Relaxed structures: P-6m2 TaN(10-10) on P4/mmm TiAl(110)

2 cells of TaN(10-10) on 1 of TiAl(110), with [1-21-3] along [1-10]; the film is strained by −0.9% and −3.7% in the plane and +1.2% along its normal. The learned potential PET-MAD placed the film on the substrate, for up to three pairs of terminations. DFT then relaxed up to 6 Å on each side of the interface, with the rest of the substrate held and the rest of the film rigid, and the same atoms of each slab alone.

The interface (6 Al, 10 N, 10 Ta and 6 Ti atoms), relaxed in r2SCAN+rVV10:
32
Lattice="3.9686 0 0 0 4.0613 0 0 0 35.84" pbc="T T F"
Al 3.966 2.028 6.624
Ti 1.981 4.061 6.622
Al 1.984 2.029 8.555
Ti 0.001 4.059 8.592
Ti 1.984 0 10.56
Al 3.968 2.03 10.556
Ti 0.023 0.011 12.518
Al 2.007 2.043 12.528
Ti 2.033 0.023 14.468
Al 0.048 2.055 14.513
Ti 0.081 0.036 16.391
Al 2.046 2.067 16.452
N 0.148 0.075 18.384
N 2.135 2.106 18.373
Ta 2.135 0.078 19.093
Ta 0.152 2.108 19.084
N 3.128 1.094 20.804
N 1.147 3.124 20.804
Ta 1.147 1.095 21.668
Ta 3.13 3.125 21.668
N 0.155 0.08 23.376
N 2.14 2.11 23.376
Ta 2.138 0.08 24.241
Ta 0.154 2.111 24.241
N 3.127 1.097 25.934
N 1.143 3.128 25.934
Ta 1.144 1.099 26.8
Ta 3.128 3.129 26.8
N 0.15 0.084 28.486
N 2.134 2.115 28.486
Ta 2.136 0.087 29.37
Ta 0.151 2.118 29.37

The strained slab of P-6m2 TaN(10-10) alone (10 N and 10 Ta atoms), relaxed in r2SCAN+rVV10:
20
Lattice="3.9686 0 0 0 4.0613 0 0 0 24" pbc="T T F"
N 0.976 0.988 6.523
N 2.96 3.019 6.523
Ta 2.96 0.989 7.151
Ta 0.976 3.019 7.151
N 3.952 2.003 8.911
N 1.967 4.034 8.911
Ta 1.968 2.003 9.768
Ta 3.952 4.034 9.768
N 0.975 0.989 11.482
N 2.959 3.019 11.482
Ta 2.958 0.989 12.347
Ta 0.974 3.02 12.347
N 3.947 2.006 14.04
N 1.963 4.037 14.04
Ta 1.964 2.007 14.905
Ta 3.948 4.038 14.905
N 0.969 0.993 16.591
N 2.954 3.024 16.591
Ta 2.955 0.996 17.475
Ta 0.971 3.027 17.475
